Relaxed surfaces of ZrO2 (P21/c)

Miller indices refer to the conventional cell with roughly a = 5.2 Å, b = 5.2 Å, c = 5.3 Å, beta = 99.5°. A slab's termination, or an adsorbate's site, needn't be the most stable one. Unless it was free, the lattice is the bulk crystal's, which may come from another functional.

A (11-2) slab (40 O and 20 Zr atoms), relaxed in r2SCAN:
60
Lattice="7.3403 0 0 0.7131 8.5325 0 0 0 27.4359" pbc="T T F"
O 5.006 4.736 7.73
O 7.209 2.367 7.953
O 1.31 4.8 8.202
Zr 3.269 4.256 8.565
O 2.807 2.155 8.707
Zr 6.79 4.154 8.668
Zr 0.78 1.394 9.398
O 1.5 7.772 9.84
O 6.15 0.772 9.864
O 4.845 3.339 9.868
Zr 4.197 1.375 10.06
O 3.333 5.435 10.213
O 0.433 3.11 10.385
O 4.922 7.804 10.38
O 6.507 5.342 10.65
Zr 7.003 7.392 10.761
O 2.339 0.962 10.992
Zr 3.065 7.293 11.161
Zr 4.505 4.332 11.66
O 4.519 2.027 12.064
Zr 0.595 4.218 12.083
O 1.186 6.27 12.06
O 2.623 3.716 12.257
O 4.265 6.171 12.547
O 7.078 8.347 12.524
O 0.614 2.23 12.961
Zr 2.605 1.689 13.052
O 6.052 3.91 13.06
O 2.755 8.142 13.169
Zr 6.073 1.667 13.481
Zr 0.855 7.138 13.955
O 4.174 0.663 14.267
O 0.876 4.895 14.376
Zr 4.324 7.116 14.384
O 6.315 6.575 14.475
O 7.191 0.458 14.912
O 2.664 2.634 14.889
O 4.306 5.089 15.179
O 5.742 2.535 15.376
Zr 6.333 4.587 15.353
O 2.409 6.778 15.372
Zr 2.423 4.473 15.775
Zr 3.864 1.512 16.275
O 4.59 7.843 16.444
Zr 7.266 1.414 16.675
O 0.421 3.464 16.786
O 2.006 1.001 17.055
O 6.495 5.695 17.051
O 3.596 3.37 17.223
Zr 2.732 7.43 17.376
O 5.428 1.033 17.596
O 2.083 5.466 17.568
O 0.778 8.033 17.572
Zr 6.148 7.411 18.038
O 4.122 6.65 18.729
Zr 7.479 4.651 18.768
Zr 3.66 4.549 18.87
O 5.619 4.005 19.234
O 7.06 6.439 19.483
O 1.922 4.069 19.706

A (21-1) slab (40 O and 20 Zr atoms), relaxed in r2SCAN:
60
Lattice="7.4656 0 0 -0.4527 8.5503 0 0 0 25.5445" pbc="T T F"
O 4.146 0.806 7.032
O 2.205 3.127 7.685
O 5.952 3.414 7.972
Zr 5.634 1.426 8.125
Zr 2.458 1.086 8.17
O 1.4 7.725 8.156
O 4.684 6.052 8.408
O 0.275 1.578 8.631
Zr 3.955 4.244 8.635
Zr 0.554 3.819 8.798
O 2.192 5.104 9.204
O 4.058 2.059 9.26
O -0.252 5.612 9.509
O 5.802 0.117 9.778
Zr 1.463 6.864 9.931
Zr 5.476 6.502 10.174
O 2.225 0.57 10.253
O 4.682 4.515 10.497
O 0.888 3.141 10.628
Zr 0.141 1.111 10.797
O 3.414 7.199 10.906
Zr 4.158 0.863 11.101
O -0.198 7.571 11.178
O 5.894 2.099 11.413
O 3.402 2.517 12.048
O 1.573 5.611 12.054
Zr 5.141 3.78 12.401
O 5.436 6.018 12.367
O 0.872 1.568 12.643
Zr 1.712 3.567 12.564
O 4.637 0.081 12.902
Zr 3.344 6.632 12.98
Zr -0.085 6.419 13.143
O 7.085 4.181 13.178
O 3.483 4.588 13.49
O 1.654 7.682 13.496
O 6.627 8.1 14.131
Zr 1.351 0.786 14.444
O 5.254 2.628 14.366
O 1.641 3 14.639
Zr 5.368 0.538 14.748
O 4.168 7.058 14.917
O 0.374 5.684 15.048
O 3.284 1.079 15.291
Zr 7.045 3.697 15.37
Zr 3.593 3.335 15.614
O 7.172 1.532 15.766
O 5.308 4.587 16.035
O 2.863 5.095 16.34
O 0.998 8.14 16.285
Zr 4.502 6.38 16.747
O 5.234 0.071 16.913
Zr 1.101 5.955 16.909
O 0.372 4.147 17.136
Zr 7.341 0.223 17.419
Zr 3.05 0.563 17.375
O 3.656 2.474 17.388
O 6.569 6.785 17.572
O 2.851 7.072 17.86
O 1.363 0.843 18.512

A (102) slab (40 O and 20 Zr atoms), relaxed in r2SCAN:
60
Lattice="5.2258 0 0 0 12.3574 0 0 0 24.9104" pbc="T T F"
O 1.672 6.081 7.325
O 0.941 12.26 7.325
Zr 2.238 1.322 7.896
O 1.231 3.132 7.93
Zr 0.375 7.5 7.896
O 1.382 9.311 7.93
O 3.754 2.95 8.253
O 4.085 9.129 8.253
Zr 2.62 4.722 8.487
Zr 5.219 10.9 8.487
O 4.239 6.134 8.623
O 3.599 12.312 8.623
O 1.529 1.31 9.727
Zr 0.056 2.91 9.688
O 1.083 7.488 9.727
Zr 2.557 9.089 9.688
O 1.255 4.696 10.031
O 1.358 10.874 10.031
O 3.811 4.396 10.484
O 4.028 10.575 10.484
Zr 4.959 6.171 10.725
Zr 2.879 12.35 10.725
O 4.206 1.513 10.83
O 3.633 7.692 10.83
O 0.859 2.967 11.814
O 1.754 9.146 11.814
Zr 2.343 4.321 12.062
Zr 0.27 10.5 12.062
O 1.339 0.016 12.247
O 1.274 6.194 12.247
O 3.952 5.919 12.664
O 3.887 12.098 12.664
Zr 4.956 1.614 12.848
Zr 2.883 7.792 12.848
O 3.472 2.968 13.097
O 4.367 9.147 13.097
O 1.593 4.422 14.081
O 1.02 10.6 14.081
Zr 0.267 5.942 14.185
Zr 2.346 12.121 14.185
O 1.198 1.539 14.427
O 1.415 7.717 14.427
O 3.868 1.239 14.879
O 3.971 7.418 14.879
Zr 2.669 3.025 15.222
O 4.142 4.625 15.183
Zr 5.17 9.203 15.222
O 3.696 10.804 15.183
O 0.986 5.98 16.288
O 1.626 12.158 16.288
Zr 0.007 1.213 16.423
Zr 2.606 7.392 16.423
O 1.141 2.985 16.657
O 1.472 9.164 16.657
O 3.844 2.803 16.981
Zr 4.851 4.613 17.015
O 3.995 8.982 16.981
Zr 2.988 10.792 17.015
O 3.554 6.032 17.585
O 4.284 12.211 17.585

A (001) slab (16 O and 8 Zr atoms), relaxed in r2SCAN:
24
Lattice="5.1548 0 0 0 5.2258 0 0 0 25.2862" pbc="T T F"
O 4.938 4.118 7.649
O 2.177 1.554 7.868
Zr 3.687 2.858 8.54
Zr 0.977 0.211 8.716
O 2.393 4.124 9.327
O 4.573 1.325 9.615
O 4.789 3.856 10.274
O 1.78 1.05 10.602
Zr 3.321 4.999 11.159
Zr 0.512 2.374 11.452
O 2.048 3.672 12.001
O 4.129 1.281 12.368
O 4.435 3.944 12.918
O 1.361 1.554 13.286
Zr 2.898 2.851 13.835
Zr 0.089 0.227 14.127
O 1.63 4.176 14.684
O 3.776 1.369 15.012
O 3.992 3.9 15.671
O 1.017 1.102 15.959
Zr 2.433 5.015 16.57
Zr 4.877 2.368 16.747
O 1.232 3.672 17.418
O 3.627 1.108 17.637

A (021) slab (40 O and 20 Zr atoms), relaxed in r2SCAN:
60
Lattice="5.1548 0 0 1.7451 11.7461 0 0 0 26.7466" pbc="T T F"
O 5.379 4.472 7.576
O 6.581 10.275 7.677
O 3.325 2.07 7.775
Zr 4.042 0.269 8.388
Zr 1.438 5.758 8.517
O 5.75 7.609 8.67
O 0.328 1.562 8.922
Zr 4.317 3.378 8.854
O 3.023 7.132 9.083
Zr 2.011 9.078 9.182
O 2.554 4.391 9.618
O 2.631 0.235 9.853
O 5.33 5.387 10.016
O 6.713 10.998 10.087
O 3.857 9.338 10.171
Zr 4.547 7.343 10.454
Zr 0.937 1.046 10.816
O 4.965 2.978 10.957
O 6.169 8.678 11.094
Zr 5.071 10.598 11.346
Zr 1.385 4.377 11.511
O 2.178 2.409 11.703
O 4.457 0.661 12.219
O 3.446 7.336 12.18
O 5.864 6.31 12.267
O 3.42 11.397 12.258
O 3.105 4.632 12.592
Zr 3.878 2.615 12.861
Zr 1.721 8.06 13.091
O 5.744 10.006 13.31
O 5.438 4.004 13.437
Zr 4.306 5.95 13.655
Zr 2.149 11.395 13.885
O 2.922 9.378 14.155
O 4.98 1.604 14.528
O 2.607 2.614 14.489
O 5.319 7.701 14.48
O 2.581 6.674 14.567
O 3.849 11.601 15.044
Zr 4.642 9.633 15.236
Zr 0.956 3.412 15.401
O 5.013 5.332 15.653
O 6.217 11.032 15.789
Zr 3.345 1.218 15.93
Zr 1.48 6.667 16.293
O 2.17 4.672 16.576
O 4.469 3.012 16.659
O 5.852 8.623 16.731
O 1.651 2.029 16.894
O 3.473 9.619 17.129
Zr 4.016 4.932 17.565
O 3.004 6.878 17.664
O 3.955 0.703 17.824
Zr 1.711 10.632 17.892
O 5.433 6.401 18.077
Zr 4.59 8.252 18.229
Zr 5.395 1.996 18.359
O 0.957 0.194 18.971
O 4.601 3.736 19.069
O 5.803 9.538 19.171

A (31-1) slab (56 O and 28 Zr atoms), relaxed in r2SCAN:
84
Lattice="7.4656 0 0 3.355 11.7618 0 0 0 27.2847" pbc="T T F"
O 4.201 0.206 7.192
O 5.575 10.017 8.05
O 2.224 2.321 8.28
Zr 2.5 0.213 8.371
Zr 5.665 0.585 8.407
O 5.977 2.554 8.66
O 0.307 0.593 8.89
O 3.518 8.244 8.897
Zr 3.946 3.253 9.424
Zr 8.032 2.797 9.498
O 4.713 5.05 9.507
O 4.045 0.966 9.623
O 8.613 6.738 9.658
Zr 5.169 9.025 9.705
O 9.158 10.738 9.764
Zr 9.371 8.548 9.964
O 2.172 4.031 10.088
O 5.517 11.093 10.354
O 7.199 4.357 10.616
O 7.224 9.118 10.576
Zr 3.473 11.578 11.016
O 3.588 9.469 11.117
O 0.918 1.785 11.174
Zr 8.894 5.557 11.217
Zr 7.496 11.245 11.219
O 4.606 3.187 11.318
Zr 5.464 5.211 11.336
O 5.353 7.379 11.322
O 5.867 0.681 11.712
O 9.256 7.728 11.904
O 3.413 5.736 12.172
O 3.385 0.913 12.47
Zr 7.127 8.185 12.528
O 7.258 6.057 12.565
Zr 3.747 7.898 12.717
O 8.032 10.154 12.811
O 4.177 11.645 12.928
Zr 5.134 2.12 13.038
O 1.581 3.966 13.022
Zr 1.707 1.854 13.179
O 5.444 9.098 13.259
O 5.434 4.304 13.42
O 7.087 2.361 13.865
O 2.967 9.329 14.026
Zr 3.349 4.811 14.105
Zr 7.387 4.544 14.247
O 3.475 2.699 14.263
O 4.234 6.781 14.357
O 7.844 8.273 14.474
Zr 4.664 10.529 14.568
O 5.263 0.607 14.72
O 1.671 5.752 14.815
Zr 8.749 10.242 14.757
O 1.643 0.928 15.113
O 6.621 10.698 15.38
O 6.654 5.983 15.572
Zr 7.058 1.454 15.949
O 7.915 3.478 15.966
O 10.524 11.048 15.963
Zr 3.627 1.107 16.067
O 4.138 4.88 16.11
Zr 8.38 7.182 16.066
O 4.823 8.957 16.168
Zr 4.938 6.849 16.269
O 5.322 2.308 16.668
O 8.653 9.309 16.708
O 2.894 7.333 16.931
O 2.883 2.634 17.196
Zr 6.506 9.878 17.321
O 6.718 7.689 17.52
Zr 3.241 9.402 17.58
O 7.264 11.688 17.626
O 8.476 5.698 17.662
O 7.809 1.615 17.778
Zr 4.489 3.868 17.786
Zr 1.11 3.412 17.86
O 4.748 6.072 18.394
O 4.892 10.183 18.388
O 6.545 4.11 18.625
Zr 6.857 6.079 18.877
Zr 2.555 6.452 18.914
O 2.832 4.343 19.005
O 2.836 8.409 19.234
O 8.321 6.459 20.092

A (211) slab (48 O and 24 Zr atoms), relaxed in r2SCAN:
72
Lattice="7.4656 0 0 -0.7522 9.5256 0 0 0 28.3504" pbc="T T F"
O -0.467 6.63 7.682
O 1.382 4.718 8.574
O 1.522 8.848 8.561
Zr 1.262 6.635 8.862
Zr 5.547 6.996 8.882
O 5.382 9 8.919
O 3.385 7.113 9.223
O 0.744 2.054 9.442
O 3.609 3.283 9.545
Zr 0.64 0.142 9.634
Zr 3.256 9.229 9.758
O -0.282 7.369 10.118
Zr 1.765 3.621 10.172
O 5.304 5.573 10.414
O 4.948 1.3 10.706
O 2.359 0.081 10.931
Zr 5.1 3.346 10.871
O 1.675 5.814 10.886
O 7.124 3.959 11.404
O 7.311 0.205 11.541
O 3.988 8.344 11.477
Zr 3.607 6.308 11.608
Zr -0.395 6.075 11.835
O 3.594 4.169 11.99
O 1.665 2.419 12.434
Zr 5.6 0.434 12.602
Zr 1.551 0.203 12.823
O 0.452 7.693 12.832
O 5.476 2.556 12.888
O 5.359 6.331 12.895
O 3.53 0.765 13.424
Zr 0.025 3.197 13.495
O 2.893 6.599 13.485
O 0.4 5.213 13.573
Zr 3.384 2.925 13.719
O 7.336 0.992 13.962
O 4.733 8.767 14.388
Zr 1.219 6.835 14.632
O 4.203 4.547 14.777
O 1.71 3.16 14.866
Zr 4.578 6.562 14.855
O 1.073 8.994 14.927
Zr 3.804 0.031 15.528
O 4.151 2.066 15.518
O 6.71 3.429 15.455
O 6.593 7.203 15.462
Zr 6.468 9.325 15.749
O 2.938 7.34 15.917
O 1.009 5.59 16.36
Zr 4.998 3.684 16.515
Zr 0.996 3.451 16.742
O 5.51 0.029 16.809
O 0.615 1.416 16.873
O 4.944 5.8 16.947
O 2.997 0.152 17.42
O 2.929 3.946 17.464
Zr -0.497 6.413 17.48
O -0.345 8.459 17.644
O 6.764 4.186 17.937
O 4.885 2.39 18.233
Zr 2.838 6.138 18.178
Zr 1.347 0.53 18.592
Zr 4.715 0.091 18.716
O 0.994 6.476 18.805
O 3.859 7.705 18.908
O 1.218 2.646 19.127
O 6.687 0.759 19.432
Zr 6.522 2.763 19.469
Zr 3.341 3.124 19.488
O 3.081 0.911 19.789
O 3.221 5.041 19.777
O 5.07 3.129 20.669
